Relaxed structures: amorphous SiO2/HfO2 with an oxide layer of 75% Ac and 25% Zr

Each slab has the added oxide between SiO2 below and HfO2 above. Learned potentials melted, quenched and relaxed it. DFT then relaxed only its middle, for up to 12 steps.

A slab (Ac6Hf24O109Si24Zr2), relaxed in r2SCAN:
165
Lattice="10.5 0 0 0 10.5 0 0 0 30" pbc="T T F"
O 2.502 4.258 5.275
O 5.231 5.897 5.497
O 10.445 3.09 5.693
Si 3.899 4.96 5.924
O 7.493 2.953 6.119
O 7.966 6.501 6.154
Si 1.437 3.488 6.288
O 4.702 3.563 6.252
Si 9.06 3.06 6.634
Si 6.396 6.218 6.641
O 0.376 6.528 6.667
O 3.147 6.063 6.897
O 2.119 2.193 6.952
Si 6.14 3.351 7.001
Si 9.309 6.097 7.037
O 9.16 4.525 7.278
O 5.918 7.503 7.497
O 1.319 4.409 7.648
O 6.425 4.864 7.578
Si 1.668 5.991 7.587
O 9.197 1.808 7.667
O 5.834 2.175 8.071
O 5.696 10.062 8.235
O 3.481 0.656 8.317
Si 2.323 1.757 8.505
O 9.209 6.753 8.485
Si 5.029 0.92 8.735
Si 6.169 8.598 8.656
O 7.749 8.847 8.848
O 0.892 1.212 9.026
Si 9.854 1.72 9.15
O 1.892 6.64 9.067
O 2.998 2.804 9.55
Si 8.677 7.741 9.6
O 10.014 3.161 10.034
O 5.512 8.047 10.043
O 9.194 0.699 10.229
O 9.897 8.594 10.177
O 4.896 1.151 10.362
Si 1.445 6.308 10.584
O 10.307 5.965 10.666
O 7.115 3.051 10.765
O 7.818 7.096 10.794
Si 3.795 2.286 10.885
Si 0.088 4.367 10.988
O 1.717 4.706 10.988
O 5.79 5.528 11.003
Si 9.802 9.907 11.095
Si 6.233 7.068 11.154
O 2.072 7.54 11.431
O 0.882 10.062 11.422
Si 6.128 4.025 11.558
O 4.608 3.398 11.673
O 2.681 1.63 11.846
Si 1.528 8.822 12.293
O 8.869 9.878 12.405
O 9.929 4.074 12.48
Ac 8.37 2.091 12.562
O 5.959 7.626 12.64
O 6.794 4.072 13.045
O 2.718 9.738 13.006
Si 2.333 0.887 13.24
O 0.466 8.272 13.299
O 9.119 6.383 13.686
O 1.186 5.356 13.751
Ac 5.208 9.605 13.804
O 0.936 1.229 13.898
Si 10.089 5.117 13.851
O 3.644 1.229 14.216
O 3.743 5.676 14.221
Zr 9.173 8.414 14.208
Ac 6.015 5.791 14.616
O 7.448 9.533 14.643
Si 2.407 5.076 14.79
O 8.314 2.012 14.988
O 2.543 3.423 15.136
O 9.782 4.337 15.229
O 5.24 3.113 15.286
Si 3.809 2.394 15.412
O 5.269 8.217 15.697
O 10.307 9.181 15.679
O 8.109 7.421 15.914
Ac 0.083 2.019 16.09
O 1.903 5.661 16.216
Zr 7.001 2.523 16.343
O 6.158 0.617 16.425
O 2.83 8.681 16.384
Hf 7.105 9.03 16.618
O 6.856 4.681 16.654
O 3.652 1.628 16.813
O 4.585 6.327 17.122
Si 4.182 8.012 17.057
Hf 1.006 9.096 17.18
Ac 9.105 5.644 17.356
O 8.471 10.159 17.473
O 1.166 0.526 17.631
O 8.436 2.753 17.848
O 5.108 9.15 17.933
Hf 4.988 0.725 18.096
Hf 2.282 5.779 18.122
O 0.633 7.19 18.106
O 5.739 2.795 18.319
Hf 5.608 4.923 18.284
O 0.681 4.339 18.417
O 3.231 7.631 18.553
O 7.568 7.913 18.649
O 3.642 4.36 18.813
O 0.006 9.364 19.122
O 7.404 5.047 19.244
O 6.678 0.674 19.391
Hf 8.339 9.92 19.395
O 3.611 1.146 19.584
Hf 7.655 2.559 19.749
O 5.344 6.236 19.942
O 9.148 1.097 20.049
O 9.531 6.136 20.139
Ac 1.093 0.78 20.171
Hf 3.965 2.938 20.232
O 1.778 6.093 20.235
Hf 0.384 7.7 20.193
Hf 0.364 4.567 20.344
Hf 7.38 6.867 20.311
Hf 4.056 7.719 20.39
O 2.031 3.299 20.827
O 5.807 3.334 20.82
O 9.212 3.527 20.806
O 5.753 8.576 20.838
O 2.159 8.761 20.833
O 8.97 8.513 20.866
O 0.416 2.075 22.461
O 3.913 2.075 22.461
O 7.416 2.077 22.46
O 0.417 7.325 22.463
O 3.915 7.325 22.464
O 7.419 7.326 22.463
O 0.422 4.602 22.657
O 3.92 4.601 22.657
O 7.421 4.604 22.655
O 0.42 9.851 22.657
O 3.919 9.851 22.657
O 7.42 9.852 22.654
Hf 2.17 3.486 22.947
Hf 5.67 3.488 22.944
Hf 9.17 3.489 22.945
Hf 2.169 8.737 22.948
Hf 5.67 8.739 22.946
Hf 9.169 8.738 22.947
Hf 0.42 0.824 24.045
Hf 3.92 0.824 24.045
Hf 7.421 0.824 24.043
Hf 0.422 6.073 24.047
Hf 3.922 6.071 24.047
Hf 7.422 6.073 24.046
O 2.166 2.116 24.42
O 5.667 2.118 24.416
O 9.167 2.118 24.416
O 2.167 7.366 24.422
O 5.668 7.367 24.419
O 9.17 7.368 24.42
O 2.173 4.925 24.472
O 5.673 4.926 24.471
O 9.171 4.926 24.47
O 2.171 10.175 24.471
O 5.672 10.176 24.47
O 9.17 10.176 24.47

A slab (Ac6Hf24O109Si24Zr2), relaxed in r2SCAN:
165
Lattice="10.5 0 0 0 10.5 0 0 0 30" pbc="T T F"
O 4.016 4.548 5.439
O 9.2 5.596 5.511
O 5.059 8.904 5.52
O 6.581 5.103 5.645
O 1.372 5.433 5.558
O 3.246 7.139 5.619
O 7.426 7.683 5.684
O 5.934 2.507 5.803
O 7.062 10.428 5.757
O 8.515 2.015 5.906
O 2.529 9.743 5.897
Si 2.9 5.617 6.026
O 0.161 3.307 6.079
Si 5.436 4.038 6.11
Si 7.759 6.128 6.093
O 0.315 0.647 6.209
Si 0.003 4.905 6.232
Si 3.629 8.592 6.19
Si 6.535 8.962 6.186
Si 7.073 1.446 6.337
Si 9.963 1.967 6.609
Si 1.467 10.311 6.982
O 5.168 4.098 7.726
O 2.956 5.472 7.652
O 7.894 6.068 7.704
O 0.84 8.974 7.7
O 10.377 5.223 7.831
O 3.792 8.636 7.826
O 6.391 8.9 7.825
O 7.075 1.338 7.955
O 2.117 0.875 8.056
O 9.82 1.981 8.229
O 5.305 6.587 8.185
Si 4.356 5.309 8.45
O 4.625 1.343 8.534
Si 5.158 8.145 8.568
Si 9.157 5.873 8.684
Si 0.079 8.728 9.143
Si 3.223 1.026 9.212
Si 6.087 1.622 9.225
O 9.705 7.351 9.183
O 9.703 10.079 9.348
Si 9.769 1.176 9.63
O 6.599 3.073 9.758
O 8.799 4.805 9.85
O 4.048 5.199 10.029
O 3.209 10.124 10
O 5.136 8.256 10.141
O 2.974 2.151 10.342
O 0.511 1.796 10.401
O 1.081 8.676 10.441
O 5.947 0.659 10.549
Si 7.492 4.154 10.579
O 8.598 1.405 10.73
O 6.558 5.438 10.825
Si 2.248 9.558 11.161
Si 1.759 1.903 11.401
Si 5.035 5.243 11.351
Si 4.754 8.17 11.7
O 1.776 0.35 12.041
O 7.928 3.496 12.006
O 3.2 8.557 11.991
Si 5.818 0.315 12.132
O 4.753 6.633 12.185
Si 8.371 1.938 12.262
O 4.786 3.999 12.258
O 5.824 9.188 12.373
O 1.644 3.033 12.491
O 7.115 1.021 12.832
O 4.519 0.819 12.945
Ac 1.854 5.584 12.954
O 9.36 1.807 13.496
O 1.147 7.634 13.924
Si 4.244 0.51 14.612
Ac 5.243 3.518 14.555
O 3.399 5.015 14.585
O 0.503 4.783 14.712
Ac 1.061 2.2 14.778
O 3.252 9.769 14.846
O 3.471 1.867 15.059
O 5.73 0.505 15.238
Zr 1.448 8.944 15.269
O 0.062 10.371 15.338
Ac 8.148 0.52 15.507
O 6.837 5.124 15.457
Ac 9.24 4.946 16.385
O 8.165 2.55 16.632
Ac 2.403 5.462 16.657
O 0.893 3.243 16.884
O 4.545 7.229 16.894
O 1.391 7.81 16.889
Zr 6.012 5.84 17.071
O 4.636 4.147 17.163
O 7.723 7.025 17.256
O 10.363 6.268 18.378
O 9.729 1.306 18.507
O 6.929 4.475 18.452
O 2.74 1.609 18.55
O 6.077 1.804 18.632
Hf 4.392 8.277 18.617
O 2.683 9.39 18.613
O 6.235 9.414 18.572
Hf 8.015 2.587 18.72
O 9.638 3.874 18.731
Hf 0.887 2.653 18.81
Hf 4.308 2.845 18.8
O 2.52 4.109 18.767
O 9.632 8.978 18.758
Hf 0.993 7.924 18.947
Hf 7.79 8.046 18.975
O 2.959 6.846 19.09
O 5.797 6.852 19.242
Hf 9.709 0.044 20.158
Hf 2.698 0.193 20.18
Hf 6.138 0.251 20.192
Hf 9.805 5.315 20.156
O 7.954 1.217 20.285
Hf 6.492 5.248 20.257
Hf 2.531 5.335 20.311
O 8.148 6.517 20.256
O 0.935 1.23 20.372
O 4.404 1.367 20.45
O 4.557 4.261 20.439
O 0.919 6.554 20.587
O 0.983 9.234 20.628
O 4.477 9.244 20.595
O 7.997 3.924 20.697
O 0.928 3.958 20.651
O 7.886 9.259 20.693
O 2.726 5.139 22.32
O 6.228 5.14 22.32
O 9.726 5.139 22.319
O 2.725 10.391 22.332
O 6.228 10.39 22.329
O 9.724 10.39 22.334
O 2.726 2.61 22.519
O 6.223 2.611 22.52
O 9.724 2.611 22.521
O 2.726 7.865 22.524
O 6.224 7.863 22.523
O 9.726 7.864 22.524
Hf 0.976 3.725 22.801
Hf 4.475 3.724 22.803
Hf 7.974 3.726 22.802
Hf 0.976 8.978 22.816
Hf 4.476 8.976 22.814
Hf 7.975 8.977 22.815
Hf 2.725 1.141 23.914
Hf 6.225 1.139 23.913
Hf 9.724 1.143 23.915
Hf 2.725 6.386 23.906
Hf 6.224 6.386 23.906
Hf 9.725 6.385 23.906
O 0.975 2.287 24.331
O 4.473 2.284 24.334
O 7.973 2.287 24.332
O 0.975 5.09 24.276
O 4.476 5.09 24.276
O 7.978 5.091 24.276
O 0.975 7.531 24.335
O 4.474 7.53 24.336
O 7.973 7.531 24.335
O 0.976 10.345 24.291
O 4.479 10.342 24.288
O 7.973 10.344 24.291

A slab (Ac6Hf24O109Si24Zr2), relaxed in r2SCAN:
165
Lattice="10.5 0 0 0 10.5 0 0 0 30" pbc="T T F"
O 6.726 3.791 5.299
O 4.233 2.712 5.369
O 1.91 1.123 5.759
O 9.252 4.657 5.796
Si 5.255 3.833 5.985
O 4.84 5.424 5.963
O 0.233 6.815 6.113
O 0.331 9.541 6.135
Si 3.357 1.663 6.286
Si 7.985 3.82 6.327
O 4.16 0.255 6.513
O 8.288 2.269 6.646
O 8.543 8.26 6.588
Si 10.164 8.204 6.748
Si 10.364 5.351 6.751
Si 1.011 0.326 6.86
O 1.026 4.237 6.894
O 6.202 9.382 6.987
O 4.175 7.852 7.119
Si 4.406 6.244 7.329
Si 4.647 9.438 7.366
O 10.489 1.35 7.566
O 2.946 2.609 7.567
O 5.408 3.419 7.581
Si 7.622 9.087 7.641
O 7.623 4.59 7.718
O 3.037 5.492 7.72
Si 8.918 1.454 7.884
Si 2.288 4.052 7.895
O 8.337 10.475 7.978
O 1.908 10.267 8.085
O 9.9 5.67 8.283
O 10.433 8.205 8.362
O 5.475 5.844 8.538
Si 6.268 4.406 8.571
O 4.267 9.809 8.908
O 7.386 8.302 9.026
O 8.599 2.178 9.282
Si 10.288 6.881 9.289
O 2.065 3.821 9.507
Si 2.818 10.32 9.452
O 2.845 1.327 10.019
O 6.55 3.785 10.018
O 1.101 6.492 10.121
O 9.137 7.113 10.426
Si 7.668 2.671 10.469
Si 7.829 8.067 10.542
Si 2.265 2.676 10.661
O 2.393 9.405 10.716
O 6.778 1.394 10.938
O 8.221 9.524 11.188
O 6.567 7.445 11.332
O 0.854 2.55 11.441
O 8.431 3.296 11.732
Si 1.231 6.274 11.717
Si 7.186 0.084 11.866
O 3.371 3.074 11.862
O 2.587 5.451 12.002
O 5.779 9.835 12.075
Si 2.638 8.783 12.208
O 4.053 7.994 12.274
O 1.448 7.69 12.433
O 0.021 5.516 12.47
Si 5.652 8.244 12.463
Zr 10.221 3.53 12.759
Si 2.889 4.201 12.958
O 7.74 0.771 13.187
Ac 6.15 2.867 13.367
O 2.39 9.786 13.449
O 1.64 3.797 13.895
O 4.13 4.552 13.94
O 6.286 7.898 13.862
O 9.637 2.743 14.435
O 10.475 8.892 14.425
O 4.817 1.491 14.536
Si 1.433 9.552 14.787
O 8.708 5.512 14.901
Ac 8.905 0.195 15.228
O 6.202 4.732 15.324
Ac 0.282 6.622 15.326
O 1.056 0.502 15.384
Si 4.63 5.079 15.448
O 7.15 2.292 15.554
O 4.399 6.612 15.831
O 2.091 8.494 15.841
Hf 8.526 3.811 15.941
Ac 6.969 7.142 15.941
Hf 5.634 1.147 16.233
O 6.628 9.96 16.151
Ac 1.718 2.55 16.263
O 3.887 4.198 16.616
O 10.463 4.419 16.716
O 9.218 7.807 16.886
O 3.804 1.4 17.089
O 9.261 1.784 17.073
O 8.055 4.621 17.67
Ac 3.626 8.169 17.754
O 5.748 6.279 18.398
O 5.748 2.6 18.506
O 2.465 10.256 18.516
Zr 4.595 4.511 18.561
O 0.499 6.454 18.557
O 0.594 2.748 18.66
Hf 9.77 4.615 18.683
O 5.195 9.962 18.69
Hf 9.519 7.94 18.835
O 10.261 9.865 18.847
Hf 9.53 1.309 18.94
Hf 3.982 1.081 19.058
O 3.14 5.759 19.138
O 3.302 3.105 19.363
O 7.63 8.376 19.374
O 8.69 6.13 19.721
O 7.773 0.769 19.768
O 8.712 3.125 19.752
Hf 6.756 6.487 20.111
O 2.641 8.195 20.085
Hf 6.829 2.647 20.186
Hf 1.629 6.478 20.25
Hf 6.447 9.774 20.198
Hf 1.454 9.851 20.188
Hf 1.62 2.724 20.366
O 5.84 4.555 20.488
O 0.606 4.59 20.644
O 2.7 0.983 20.662
O 0.2 1.153 20.738
O 0.179 8.052 20.717
O 5.446 1.121 20.755
O 5.556 8.009 20.8
O 1.468 2.831 22.386
O 6.718 2.834 22.385
O 1.465 6.322 22.387
O 6.716 6.324 22.387
O 1.464 9.822 22.384
O 6.713 9.827 22.382
O 4.19 2.824 22.586
O 9.438 2.825 22.58
O 4.188 6.322 22.587
O 9.438 6.324 22.583
O 4.185 9.82 22.58
O 9.437 9.826 22.574
Hf 0.051 1.075 22.866
Hf 5.299 1.072 22.867
Hf 0.054 4.575 22.87
Hf 5.304 4.574 22.874
Hf 0.05 8.074 22.866
Hf 5.299 8.072 22.87
Hf 2.715 2.821 23.973
Hf 7.966 2.824 23.97
Hf 2.714 6.319 23.975
Hf 7.965 6.324 23.973
Hf 2.713 9.818 23.971
Hf 7.965 9.824 23.966
O 1.417 1.076 24.34
O 6.668 1.078 24.339
O 1.421 4.574 24.348
O 6.671 4.577 24.349
O 1.417 8.071 24.343
O 6.669 8.079 24.341
O 3.858 1.066 24.393
O 9.11 1.072 24.391
O 3.863 4.57 24.399
O 9.113 4.573 24.393
O 3.858 8.072 24.398
O 9.11 8.078 24.392

A slab (Ac6Hf24O109Si24Zr2), relaxed in r2SCAN:
165
Lattice="10.5 0 0 0 10.5 0 0 0 30" pbc="T T F"
O 2.177 1.953 5.076
O 4.917 3.121 5.338
O 10.025 1.533 5.494
O 7.594 2.522 5.59
O 1.139 9.95 5.595
O 7.888 10.375 5.723
Si 3.613 2.255 5.848
Si 1.027 1.058 5.854
O 4.228 0.771 6.022
Si 8.544 1.323 6.138
O 7.317 7.693 6.12
Si 6.32 3.353 6.175
O 6.665 4.953 6.182
O 0.892 7.412 6.334
O 9.104 5.886 6.455
O 3.289 8.769 6.473
Si 1.653 8.799 6.643
O 0.946 4.78 6.676
Si 7.343 9.203 6.723
Si 7.544 6.204 6.762
Si 0.102 6.146 6.984
Si 4.272 9.977 6.992
O 3.107 3.1 7.149
O 5.803 9.532 7.114
O 1.308 1.248 7.459
O 6.145 2.661 7.653
Si 2.081 4.221 7.684
O 8.712 1.345 7.783
O 3.034 5.487 8.039
O 8.376 9.32 8.003
O 1.35 9.315 8.184
O 7.179 6.339 8.341
O 3.615 0.023 8.377
Si 2.012 0.276 8.571
O 10.498 6.438 8.564
Si 8.544 0.18 8.907
O 5.154 4.657 9.009
Si 5.81 3.184 9.132
O 1.507 3.75 9.132
Si 3.964 5.703 9.35
O 7.098 0.285 9.636
Si 7.45 5.466 9.725
O 4.422 7.224 9.749
O 7.194 3.789 9.815
O 5.15 1.942 9.931
O 9.699 0.182 9.959
O 1.663 0.845 10.036
Si 10.282 6.294 10.146
O 8.985 5.335 10.201
Si 5.819 0.537 10.576
Si 1.891 4.26 10.659
O 3.303 5.066 10.651
O 10.096 7.748 10.806
O 4.845 9.676 10.829
O 6.816 6.265 10.946
Si 0.324 0.741 10.996
O 0.86 5.485 10.999
Si 4.413 8.086 11.159
O 1.964 3.157 11.754
O 2.937 7.904 11.83
O 10.181 1.889 11.904
O 0.653 9.96 11.939
O 6.287 0.991 12.024
Si 10.294 8.61 12.158
Ac 8.023 3.044 12.3
O 5.357 7.559 12.396
Si 6.489 6.355 12.56
O 8.822 8.908 12.744
O 6.099 4.845 12.976
O 0.703 7.851 13.276
Si 2.361 7.707 13.378
Ac 4.59 0.414 13.711
O 7.58 6.838 13.655
O 9.443 4.417 13.775
O 3.68 2.461 13.937
Ac 1.276 3.099 13.951
O 2.454 6.302 14.2
O 2.92 9.006 14.193
O 6.996 2.228 14.255
Si 8.368 8.905 14.33
O 6.86 9.378 14.794
O 9.153 10.315 14.829
Ac 5.188 3.888 15.096
Zr 8.945 5.804 15.08
O 9.206 7.879 15.301
Hf 7.638 0.949 15.57
O 1.579 1.172 15.575
Ac 0.838 9.399 15.918
O 5.507 0.975 15.968
O 9.02 2.229 16.16
O 4.358 5.881 16.168
O 2.509 3.724 16.339
O 7.43 5.299 16.251
O 0.126 5.561 16.333
Zr 2.397 5.966 16.345
Ac 5.112 8.103 16.509
O 2.693 7.91 16.633
Hf 1.919 2.043 17.293
O 5.86 3.472 17.737
O 0.256 0.543 17.846
O 7.46 0.815 17.771
O 3.526 1.041 17.928
Hf 5.488 1.539 17.895
Hf 9.273 2.039 18.093
O 0.53 3.175 18.233
Hf 7.065 5.065 18.243
Hf 10.413 5.101 18.421
O 1.73 6.103 18.434
O 5.781 6.66 18.361
O 8.822 6.422 18.525
O 8.652 3.863 18.64
O 5.399 9.674 18.556
O 1.906 9.091 19.07
O 8.928 9.159 19.23
Hf 3.544 10.223 19.649
Hf 7.2 10.147 19.691
Hf 0.24 10.091 19.752
O 1.888 1.051 19.934
O 8.926 1.13 19.909
O 5.518 1.235 19.902
Hf 2.008 7.104 20.193
Hf 5.346 6.965 20.296
Hf 8.866 7.311 20.315
O 0.107 5.547 20.421
O 7.029 5.518 20.41
O 3.792 8.268 20.377
O 3.652 5.687 20.516
O 6.981 8.26 20.523
O 0.219 8.138 20.637
O 0.154 2.912 21.424
O 3.657 2.91 21.41
O 7.167 2.91 21.451
O 3.708 0.326 21.598
O 7.182 0.331 21.621
O 0.122 0.345 21.651
Hf 1.901 1.943 21.821
Hf 8.91 1.949 21.869
Hf 5.408 1.97 21.861
O 1.888 6.368 22.233
O 5.39 6.367 22.228
O 8.902 6.363 22.232
Hf 0.16 4.83 22.432
Hf 3.659 4.833 22.43
Hf 7.164 4.831 22.43
O 1.909 3.844 22.929
O 5.41 3.847 22.927
O 8.908 3.84 22.937
O 1.893 8.938 22.91
O 5.398 8.939 22.898
O 8.893 8.934 22.913
Hf 3.64 10.039 23.447
Hf 0.138 10.036 23.457
Hf 7.141 10.038 23.459
O 1.898 0.874 23.612
O 5.397 0.874 23.614
O 8.899 0.87 23.63
Hf 1.895 7.27 24.039
Hf 5.396 7.275 24.034
Hf 8.899 7.266 24.04
O 0.15 6.016 24.177
O 3.649 6.019 24.171
O 7.149 6.021 24.168
O 0.145 8.456 24.759
O 3.651 8.461 24.75
O 7.139 8.459 24.759

A slab (Ac6Hf24O109Si24Zr2), relaxed in r2SCAN:
165
Lattice="10.5 0 0 0 10.5 0 0 0 30" pbc="T T F"
O 7.251 0.693 5.422
O 4.544 0.043 5.506
O 0.292 7.362 5.453
O 9.718 9.804 5.538
O 3.735 7.748 5.647
O 1.915 9.595 5.578
O 5.562 2.706 5.896
O 0.119 4.393 5.871
Si 0.486 8.895 6.022
Si 3.477 9.357 6.028
Si 5.759 1.071 6.059
Si 8.717 0.44 6.154
O 9.642 1.796 6.152
O 4.323 5.068 6.152
Si 0.344 5.976 6.349
Si 3.5 6.407 6.609
Si 5.507 4.121 6.768
O 1.92 6.02 6.827
Si 10.071 3.192 6.865
O 6.832 5.11 6.899
O 9.479 6.137 7.279
O 8.721 3.647 7.63
O 8.28 10.356 7.626
O 5.866 0.78 7.655
O 0.529 8.757 7.657
O 3.595 9.379 7.656
Si 8.234 5.179 7.767
O 4.152 6.838 8.036
O 6.113 8.684 8.042
O 0.654 3.058 8.081
O 5.189 3.599 8.276
Si 6.819 10.139 8.309
Si 4.563 8.34 8.46
O 0.574 0.648 8.653
Si 0.458 9.596 9.029
Si 10.464 2.023 9.232
O 8.077 5.72 9.26
O 8.846 1.881 9.442
Si 5.411 3.533 9.882
O 1.771 9.067 9.853
O 7.109 10.387 9.869
O 4.351 8.752 9.999
O 6.16 2.152 10.179
O 9.825 9.291 10.163
Si 7.58 1.363 10.397
O 3.903 3.853 10.446
O 0.478 2.431 10.707
O 6.389 4.557 10.708
Si 3.067 9.472 10.704
Si 7.827 5.296 10.783
O 3.056 0.515 11.102
O 9.145 4.447 11.336
O 1.438 4.543 11.557
Si 0.053 3.665 11.718
Si 3.043 4.386 11.689
O 7.55 6.586 11.69
Si 9.875 8.978 11.774
O 8.06 1.454 11.9
O 3.532 5.844 12.24
O 3.107 8.716 12.196
O 10.393 7.543 12.318
O 8.317 9.074 12.261
O 5.832 8.494 12.53
Si 7.325 7.873 12.627
O 0.198 10.012 12.747
O 3.39 3.296 12.9
Ac 1.976 1.047 13.095
O 10.473 2.981 13.166
Si 4.402 8.826 13.172
Si 3.52 6.152 13.822
O 5.928 2.779 13.909
Ac 8.236 2.145 14.044
O 4.267 10.177 14.033
O 7.658 7.368 14.146
Si 4.491 3.341 14.171
O 4.148 7.596 14.254
O 4.588 5.029 14.442
Ac 0.311 7.841 14.537
O 2.14 6.029 14.646
O 8.28 4.431 15.345
O 3.65 2.811 15.45
O 1.549 10.073 15.546
Zr 7.588 6.193 15.746
O 9.041 9.836 15.977
O 10.02 1.924 16.155
Ac 4.029 9.748 16.368
O 9.299 6.796 16.628
Ac 3.511 4.965 16.727
Hf 0.201 0.203 16.794
O 6.194 0.805 16.921
O 6.19 8.394 16.894
O 5.987 5.824 16.954
O 2.977 7.659 17.201
Hf 7.507 9.847 17.197
Ac 9.75 3.942 17.272
O 1.641 3.875 18.288
O 0.06 9.204 18.316
O 7.566 3.408 18.411
O 1.149 1.012 18.497
O 4.078 0.72 18.631
O 4.445 3.265 18.614
Hf 6.129 7.027 18.567
O 8.017 0.689 18.674
Zr 6.247 2.008 18.713
O 8.012 6.041 18.772
O 4.299 5.944 18.874
O 0.91 6.437 18.862
Hf 9.592 7.424 19.046
O 7.683 8.598 18.972
Hf 2.673 2.27 19.091
Hf 2.807 7.386 19.117
O 4.77 8.446 19.377
O 9.788 3.813 19.876
Hf 0.733 10.211 20.122
Hf 7.917 4.608 20.224
Hf 0.974 4.854 20.247
O 2.399 9.022 20.168
Hf 4.213 10.117 20.278
Hf 4.54 4.578 20.363
Hf 8.118 10.114 20.352
O 6.128 0.568 20.546
O 6.204 3.407 20.527
O 2.675 3.586 20.612
O 6.176 6.047 20.633
O 9.711 8.817 20.578
O 2.574 0.949 20.745
O 9.655 0.878 20.77
O 2.663 6.135 20.794
O 9.655 6.163 20.757
O 0.897 4.958 22.394
O 4.396 4.956 22.392
O 7.894 4.958 22.395
O 0.898 10.209 22.391
O 4.395 10.205 22.393
O 7.894 10.208 22.39
O 0.897 2.235 22.587
O 4.396 2.232 22.587
O 7.895 2.234 22.586
O 0.895 7.483 22.585
O 4.396 7.48 22.587
O 7.895 7.483 22.586
Hf 2.645 1.118 22.878
Hf 6.145 1.117 22.877
Hf 9.646 1.12 22.874
Hf 2.644 6.367 22.875
Hf 6.144 6.367 22.878
Hf 9.645 6.369 22.878
Hf 0.897 3.703 23.978
Hf 4.396 3.702 23.976
Hf 7.896 3.703 23.978
Hf 0.897 8.953 23.974
Hf 4.396 8.951 23.976
Hf 7.896 8.954 23.974
O 2.646 4.994 24.349
O 2.645 10.244 24.35
O 6.146 10.244 24.349
O 9.645 10.246 24.344
O 2.646 2.553 24.405
O 6.146 2.553 24.404
O 9.646 2.555 24.402
O 6.143 4.994 24.35
O 9.645 4.997 24.351
O 2.645 7.803 24.401
O 6.146 7.803 24.403
O 9.646 7.806 24.402
